Relaxed structures from a DFT study of Mo(C6H6)2 adsorbed on hydroxylated α-Al2O3(0001), with 15.3 bridging OH per nm²

They can include metastable forms and reference structures, such as a clean host or a free molecule. Learned potentials proposed many of the starting structures, and made any amorphous part.

The free adsorbate (12 C, 12 H and 1 Mo atoms), relaxed in r2SCAN+rVV10:
25
pbc="F F F"
Mo 0 -0.001 0
C 0.243 1.424 -1.759
C -1.08 0.918 -1.78
C -1.304 -0.481 -1.803
C -0.204 -1.374 -1.805
C 1.119 -0.868 -1.783
C 1.343 0.53 -1.76
H 0.414 2.493 -1.73
H -1.921 1.601 -1.768
H -2.316 -0.868 -1.809
H -0.375 -2.444 -1.812
H 1.96 -1.552 -1.774
H 2.355 0.917 -1.732
C 1.089 -0.907 1.783
C 1.299 0.494 1.803
C 0.19 1.376 1.802
C -1.128 0.858 1.781
C -1.338 -0.543 1.76
C -0.23 -1.426 1.761
H 1.936 -1.582 1.773
H 2.307 0.891 1.809
H 0.351 2.448 1.807
H -1.976 1.533 1.769
H -2.346 -0.939 1.733
H -0.39 -2.497 1.735

A slab (49 Al, 12 C, 33 H, 1 Mo and 84 O atoms), relaxed in r2SCAN+rVV10 with the first 35 atoms held:
179
Lattice="12.5758 0 0 -6.2879 10.891 0 0 0 28" pbc="T T F"
Al 0.001 0 5
Al 8.085 1.556 5
Al 3.594 3.112 5
Al -0.897 4.668 5
Al 7.187 6.224 5
Al 2.696 7.78 5
Al -1.796 9.335 5
O 11.002 0.59 5.137
O 1.299 1.069 5.137
O 3.871 1.453 5.137
O 6.511 2.146 5.137
O 9.383 2.625 5.137
O -0.621 3.009 5.137
O 2.019 3.702 5.137
O 4.892 4.181 5.137
O 7.464 4.565 5.137
O -2.472 5.258 5.137
O 0.401 5.737 5.137
O 2.972 6.121 5.137
O 5.612 6.814 5.137
O -4.091 7.293 5.137
O -1.519 7.677 5.137
O 1.121 8.369 5.137
O 3.994 8.848 5.137
O 6.565 9.233 5.137
O -3.37 9.925 5.137
O -0.498 10.404 5.137
O 2.074 10.789 5.137
Al 5.391 1.038 6.002
Al 0.899 2.594 6.002
Al 8.984 4.149 6.002
Al 4.492 5.705 6.002
Al 0.001 7.261 6.002
Al -4.49 8.817 6.002
Al 3.594 10.373 6.002
Al 2.696 0.519 6.281
Al 10.78 2.075 6.28
Al 6.289 3.631 6.28
Al 1.797 5.187 6.281
Al -2.694 6.743 6.281
Al 5.39 8.299 6.28
Al 0.898 9.854 6.281
O 4.275 0.065 7.282
O 6.788 0.559 7.278
O 9.597 0.933 7.278
O -0.216 1.621 7.28
O 2.298 2.115 7.278
O 5.106 2.489 7.279
O 7.868 3.177 7.28
O 10.382 3.671 7.278
O 0.615 4.045 7.278
O 3.377 4.733 7.281
O 5.89 5.226 7.276
O 8.699 5.6 7.277
O -1.115 6.289 7.281
O 1.399 6.782 7.278
O 4.207 7.156 7.278
O 6.969 7.845 7.279
O -3.092 8.339 7.278
O -0.284 8.712 7.28
O 2.478 9.401 7.28
O 4.992 9.895 7.277
O -4.774 10.268 7.278
Al 8.085 1.555 8.15
Al 7.187 6.222 8.147
Al 2.695 7.779 8.15
Al -6.286 10.89 8.15
Al 3.594 3.11 8.151
Al -0.897 4.667 8.15
Al -1.796 9.333 8.154
Al 5.386 1.037 8.612
Al 0.896 2.594 8.612
Al 8.981 4.15 8.61
Al 4.487 5.705 8.61
Al -0.004 7.262 8.613
Al -4.493 8.817 8.611
Al 3.59 10.375 8.61
O 8.359 0.121 9.463
O 11.185 0.479 9.466
O 1.113 0.965 9.466
O 3.869 1.677 9.466
O 6.692 2.033 9.467
O 9.197 2.519 9.464
O -0.623 3.233 9.461
O 2.204 3.59 9.468
O 4.705 4.077 9.466
O 7.46 4.787 9.46
O -2.292 5.146 9.472
O 0.215 5.631 9.465
O 2.971 6.345 9.465
O 5.791 6.698 9.465
O 8.3 7.185 9.461
O -1.523 7.9 9.467
O 1.304 8.257 9.467
O 3.806 8.745 9.464
O 6.562 9.459 9.459
O -3.188 9.812 9.473
O -0.685 10.299 9.468
Al 2.696 0.517 10.389
Al 10.781 2.074 10.387
Al 6.286 3.63 10.384
Al 1.799 5.185 10.388
Al -2.697 6.741 10.398
Al 5.387 8.298 10.381
Al 0.899 9.853 10.387
Al 12.552 0.022 10.72
Al 8.064 1.575 10.719
Al 3.571 3.132 10.723
Al -0.917 4.686 10.718
Al 7.166 6.241 10.712
Al 2.671 7.799 10.72
Al -1.817 9.354 10.728
O 6.94 0.447 11.611
O 9.604 1.102 11.567
O -0.425 1.542 11.625
O 2.447 1.999 11.611
O 5.114 2.661 11.573
O 7.67 3.106 11.612
O -2.047 3.558 11.603
H 8.419 3.728 11.59
O 0.622 4.21 11.566
O 3.17 4.653 11.63
O 6.049 5.113 11.62
O 8.697 5.783 11.583
O -1.312 6.211 11.623
O 1.547 6.667 11.61
H -0.559 6.826 11.643
O 4.211 7.331 11.581
O 6.768 7.778 11.589
O -2.941 8.224 11.618
H 7.515 8.4 11.591
O -0.274 8.879 11.569
O 2.273 9.322 11.626
O 5.14 9.78 11.609
H 3.026 9.937 11.646
O -4.772 10.434 11.572
O -2.22 10.877 11.631
H 4.821 0.601 11.655
H 0.326 2.159 11.652
H 3.922 5.27 11.661
H 7.337 0.159 12.437
H 2.84 1.716 12.44
H -1.681 3.278 12.446
H 6.476 4.823 12.433
H 1.942 6.382 12.437
H 5.534 9.505 12.441
H 9.783 1.339 12.477
H 5.269 2.947 12.473
H 0.789 4.449 12.477
H 8.78 6.041 12.507
H 4.335 7.657 12.473
H -2.568 7.922 12.45
H -0.106 9.131 12.477
H -4.621 10.71 12.476
H 8.615 3.744 13.644
H -2.053 5.38 13.616
H 6.185 6.696 13.642
H -4.513 8.306 13.698
C 9.013 4.134 14.574
C -2.487 5.059 14.559
C 6.612 6.972 14.598
C 7.687 7.896 14.628
H 7.619 3.024 15.814
C 8.449 3.721 15.806
C -1.98 5.567 15.78
H 5.297 5.715 15.784
Mo 8.355 6.001 15.751
H -1.165 6.282 15.771
C 6.113 6.429 15.806
C -4.315 8.278 15.864
H -3.487 8.978 15.887
C 8.962 4.225 17.026
C -2.539 5.149 17.013
C 6.681 6.818 17.045
C 7.755 7.742 17.074
H -2.155 5.546 17.945
H 8.525 3.917 17.968
H 6.305 6.396 17.97
H -4.378 8.026 18.021

A slab (49 Al, 12 C, 33 H, 1 Mo and 84 O atoms), relaxed in r2SCAN+rVV10 with the first 35 atoms held:
179
Lattice="12.5758 0 0 -6.2879 10.891 0 0 0 28" pbc="T T F"
Al 0.001 0 5
Al 8.085 1.556 5
Al 3.594 3.112 5
Al -0.897 4.668 5
Al 7.187 6.224 5
Al 2.696 7.78 5
Al -1.796 9.335 5
O 11.002 0.59 5.137
O 1.299 1.069 5.137
O 3.871 1.453 5.137
O 6.511 2.146 5.137
O 9.383 2.625 5.137
O -0.621 3.009 5.137
O 2.019 3.702 5.137
O 4.892 4.181 5.137
O 7.464 4.565 5.137
O -2.472 5.258 5.137
O 0.401 5.737 5.137
O 2.972 6.121 5.137
O 5.612 6.814 5.137
O -4.091 7.293 5.137
O -1.519 7.677 5.137
O 1.121 8.369 5.137
O 3.994 8.848 5.137
O 6.565 9.233 5.137
O -3.37 9.925 5.137
O -0.498 10.404 5.137
O 2.074 10.789 5.137
Al 5.391 1.038 6.002
Al 0.899 2.594 6.002
Al 8.984 4.149 6.002
Al 4.492 5.705 6.002
Al 0.001 7.261 6.002
Al -4.49 8.817 6.002
Al 3.594 10.373 6.002
Al 2.695 0.52 6.28
Al 10.78 2.075 6.28
Al 6.289 3.631 6.281
Al 1.797 5.187 6.282
Al -2.694 6.742 6.281
Al 5.39 8.298 6.281
Al 0.899 9.854 6.28
O 4.275 0.066 7.28
O 6.789 0.56 7.277
O 9.597 0.933 7.278
O -0.217 1.622 7.279
O 2.297 2.117 7.277
O 5.107 2.49 7.279
O 7.868 3.178 7.281
O 10.381 3.671 7.277
O 0.615 4.045 7.279
O 3.377 4.733 7.282
O 5.89 5.227 7.28
O 8.699 5.601 7.28
O -1.114 6.289 7.281
O 1.399 6.782 7.279
O 4.208 7.156 7.281
O 6.97 7.845 7.282
O -3.093 8.338 7.278
O -0.283 8.711 7.278
O 2.479 9.4 7.281
O 4.992 9.894 7.278
O -4.775 10.268 7.278
Al 0.001 0 8.147
Al -1.795 9.334 8.148
Al 8.086 1.555 8.15
Al 3.595 3.11 8.152
Al -0.898 4.667 8.151
Al 7.187 6.223 8.153
Al 2.696 7.777 8.153
Al 5.387 1.039 8.61
Al 0.896 2.596 8.609
Al 8.979 4.152 8.611
Al 4.489 5.706 8.614
Al -0.002 7.261 8.612
Al -4.494 8.817 8.611
Al 3.59 10.372 8.61
O 8.361 0.121 9.463
O 11.184 0.477 9.463
O 1.112 0.964 9.459
O 3.867 1.679 9.459
O 6.694 2.034 9.468
O 9.195 2.521 9.464
O -0.624 3.234 9.461
O 2.201 3.59 9.472
O 4.705 4.077 9.47
O 7.461 4.79 9.466
O -2.29 5.147 9.467
O 0.214 5.632 9.468
O 2.971 6.343 9.468
O 5.796 6.703 9.472
O 8.298 7.189 9.469
O -1.523 7.9 9.462
O 1.306 8.256 9.468
O 3.808 8.744 9.468
O 6.565 9.457 9.467
O -3.191 9.812 9.469
O -0.681 10.296 9.459
Al 2.694 0.518 10.386
Al 10.776 2.075 10.379
Al 6.29 3.631 10.389
Al 1.797 5.184 10.393
Al -2.694 6.743 10.391
Al 5.39 8.299 10.392
Al 0.901 9.852 10.386
Al 12.556 0.018 10.714
Al 8.062 1.576 10.721
Al 3.573 3.128 10.725
Al -0.923 4.69 10.721
Al 7.164 6.246 10.726
Al 2.673 7.798 10.725
Al -1.814 9.353 10.714
O 4.088 0 11.59
O 6.939 0.444 11.61
H 4.834 0.623 11.602
O 9.605 1.102 11.569
O -0.416 1.555 11.599
O 2.447 1.997 11.604
H 0.331 2.179 11.576
O 5.116 2.653 11.566
O 7.663 3.098 11.628
O -2.05 3.557 11.605
H 8.417 3.712 11.648
O 0.616 4.211 11.573
O 3.17 4.647 11.637
O 6.039 5.112 11.612
O 8.706 5.773 11.572
O -1.323 6.211 11.627
O 1.547 6.666 11.611
H -0.57 6.825 11.65
O 4.215 7.326 11.573
O 6.766 7.771 11.632
O -2.94 8.232 11.615
H 7.52 8.384 11.649
O -0.275 8.879 11.564
O 2.272 9.321 11.629
O 5.143 9.786 11.613
O -4.774 10.459 11.594
H 3.923 5.262 11.66
H 3.026 9.935 11.651
H 7.333 0.153 12.435
H -1.667 3.293 12.445
H 6.431 4.824 12.44
H 1.928 6.386 12.447
H -2.55 7.951 12.447
H 5.547 9.507 12.439
H 9.761 1.379 12.471
H 2.786 1.706 12.458
H 5.28 2.885 12.479
H 0.759 4.465 12.485
H 8.876 6.026 12.479
H 4.376 7.593 12.478
H -0.103 9.114 12.476
H -4.668 10.808 12.484
H 0.26 1.911 13.627
H -2.302 10.572 13.671
H 2.373 3.257 13.819
H -4.413 9.297 13.991
C 0.674 2.144 14.601
C 1.879 2.884 14.711
C -2.687 10.427 14.675
C -3.903 9.719 14.852
H 5.199 0.622 15.664
H 11.674 1.117 15.686
C 4.277 0.067 15.799
C 0.014 1.69 15.769
Mo 2.148 0.894 15.853
C 2.425 3.16 15.988
H 3.352 3.715 16.072
C -4.439 9.542 16.15
H 7.202 9.011 16.286
C 0.556 1.975 17.047
C -2.54 10.773 17.101
C 1.762 2.711 17.156
C -3.753 10.062 17.275
H 0.056 1.62 17.941
H 4.263 0.294 17.961
H 2.186 2.913 18.132
H -4.168 9.937 18.268

A slab (49 Al, 12 C, 33 H, 1 Mo and 84 O atoms), relaxed in r2SCAN+rVV10 with the first 35 atoms held:
179
Lattice="12.5758 0 0 -6.2879 10.891 0 0 0 28" pbc="T T F"
Al 0.001 0 5
Al 8.085 1.556 5
Al 3.594 3.112 5
Al -0.897 4.668 5
Al 7.187 6.224 5
Al 2.696 7.78 5
Al -1.796 9.335 5
O 11.002 0.59 5.137
O 1.299 1.069 5.137
O 3.871 1.453 5.137
O 6.511 2.146 5.137
O 9.383 2.625 5.137
O -0.621 3.009 5.137
O 2.019 3.702 5.137
O 4.892 4.181 5.137
O 7.464 4.565 5.137
O -2.472 5.258 5.137
O 0.401 5.737 5.137
O 2.972 6.121 5.137
O 5.612 6.814 5.137
O -4.091 7.293 5.137
O -1.519 7.677 5.137
O 1.121 8.369 5.137
O 3.994 8.848 5.137
O 6.565 9.233 5.137
O -3.37 9.925 5.137
O -0.498 10.404 5.137
O 2.074 10.789 5.137
Al 5.391 1.038 6.002
Al 0.899 2.594 6.002
Al 8.984 4.149 6.002
Al 4.492 5.705 6.002
Al 0.001 7.261 6.002
Al -4.49 8.817 6.002
Al 3.594 10.373 6.002
Al 2.696 0.519 6.283
Al 10.779 2.074 6.28
Al 6.289 3.631 6.281
Al 1.798 5.187 6.281
Al -2.694 6.744 6.281
Al 5.391 8.299 6.281
Al 0.898 9.854 6.281
O 4.275 0.066 7.28
O 6.788 0.559 7.276
O 9.595 0.932 7.278
O -0.218 1.622 7.282
O 2.296 2.115 7.279
O 5.106 2.489 7.277
O 7.868 3.179 7.279
O 10.382 3.669 7.279
O 0.613 4.044 7.28
O 3.379 4.733 7.28
O 5.894 5.23 7.278
O 8.702 5.601 7.278
O -1.112 6.287 7.282
O 1.399 6.779 7.281
O 4.209 7.157 7.278
O 6.971 7.848 7.281
O -3.091 8.341 7.278
O -0.283 8.71 7.279
O 2.478 9.398 7.281
O 4.991 9.893 7.279
O -4.776 10.271 7.281
Al 8.082 1.554 8.149
Al -0.899 4.664 8.148
Al 2.698 7.777 8.15
Al 3.595 3.109 8.152
Al 7.192 6.228 8.151
Al -1.795 9.335 8.152
Al 6.286 10.889 8.153
Al 5.384 1.036 8.614
Al 0.897 2.592 8.609
Al 8.979 4.152 8.608
Al 4.499 5.706 8.609
Al -0.003 7.259 8.613
Al -4.489 8.826 8.617
Al 3.584 10.37 8.611
O 8.353 0.116 9.463
O 11.177 0.472 9.467
O 1.102 0.974 9.478
O 3.872 1.678 9.465
O 6.694 2.035 9.463
O 9.187 2.517 9.457
O -0.625 3.225 9.475
O 2.204 3.595 9.463
O 4.718 4.077 9.463
O 7.468 4.794 9.462
O -2.284 5.146 9.463
O 0.222 5.621 9.476
O 2.979 6.346 9.459
O 5.799 6.706 9.468
O 8.303 7.19 9.464
O -1.521 7.897 9.462
O 1.305 8.249 9.471
O 3.805 8.744 9.468
O 6.566 9.461 9.47
O -3.193 9.822 9.476
O -0.681 10.294 9.459
Al 2.689 0.54 10.432
Al 10.742 2.059 10.375
Al 6.306 3.639 10.391
Al 1.822 5.183 10.365
Al -2.688 6.741 10.393
Al 5.389 8.301 10.388
Al 0.895 9.846 10.39
Al 12.555 0.026 10.724
Al 8.039 1.569 10.722
Al 3.624 3.123 10.724
Al -0.92 4.677 10.712
Al 7.172 6.25 10.722
Al 2.671 7.795 10.723
Al -1.82 9.363 10.718
O 6.925 0.434 11.612
O 9.571 1.089 11.566
O -0.502 1.529 11.632
O 2.511 2.025 11.639
O 5.155 2.654 11.553
O 7.675 3.103 11.622
O 10.507 3.56 11.587
H 8.439 3.704 11.634
O 0.626 4.146 11.605
O 3.181 4.65 11.609
O 6.046 5.122 11.608
H 3.928 5.271 11.648
O 8.71 5.776 11.572
O -1.307 6.191 11.629
O 1.553 6.637 11.609
O 4.213 7.326 11.574
O 6.774 7.779 11.617
O -2.942 8.223 11.598
H 7.523 8.4 11.61
O -0.282 8.869 11.566
O 2.265 9.31 11.632
O 5.151 9.779 11.624
O -4.783 10.487 11.609
O -2.218 10.881 11.612
H 4.802 0.624 11.679
H 0.092 2.283 11.705
H 1.715 2.566 11.682
H -0.569 6.823 11.657
H 3.015 9.929 11.66
H 7.322 0.154 12.44
H 6.425 4.83 12.44
H 1.971 6.362 12.429
H 5.587 9.487 12.431
H 9.746 1.349 12.47
H 5.274 2.843 12.483
H -1.784 3.325 12.472
H 0.743 4.531 12.477
H 8.879 6.027 12.48
H 4.371 7.61 12.475
H -2.599 7.973 12.46
H -0.122 9.12 12.475
H -4.639 10.818 12.502
H -2.952 10.019 13.569
H 7.766 8.325 13.705
H 11.689 0.352 13.767
H 1.054 1.911 13.781
C -3.303 9.66 14.531
C -4.351 8.706 14.61
C 12.142 0.628 14.712
C 0.656 1.536 14.715
H 4.349 0.021 15.661
C -2.726 10.17 15.721
Mo -4.967 10.547 15.832
C 11.657 0.1 15.933
C 1.253 1.923 15.94
H 2.099 2.601 15.938
H 6.949 7.548 15.933
C 7.757 8.268 15.874
H 4.544 10.288 15.931
C -3.19 9.728 16.985
C -4.238 8.777 17.061
C 12.251 0.49 17.159
C 0.759 1.404 17.163
H -2.757 10.13 17.893
H -4.602 8.45 18.028
H 11.886 0.081 18.094
H 1.221 1.69 18.1

The free adsorbate (12 C, 12 H and 1 Mo atoms), relaxed in r2SCAN+rVV10:
25
pbc="F F F"
Mo 0 0 -0.001
C 0.612 -1.842 1.188
C 1.686 -0.918 1.223
C 2.236 -0.426 0.013
C 1.713 -0.858 -1.231
C 0.64 -1.782 -1.265
C 0.089 -2.274 -0.056
H 0.184 -2.21 2.112
H 2.078 -0.579 2.174
H 3.05 0.289 0.04
H 2.127 -0.473 -2.155
H 0.232 -2.104 -2.216
H -0.739 -2.972 -0.083
C -1.721 0.889 -1.196
C -2.236 0.425 0.039
C -1.677 0.886 1.257
C -0.604 1.811 1.24
C -0.089 2.275 0.004
C -0.648 1.814 -1.214
H -2.141 0.529 -2.128
H -3.049 -0.29 0.053
H -2.063 0.522 2.202
H -0.169 2.154 2.171
H 0.739 2.973 -0.01
H -0.247 2.161 -2.159
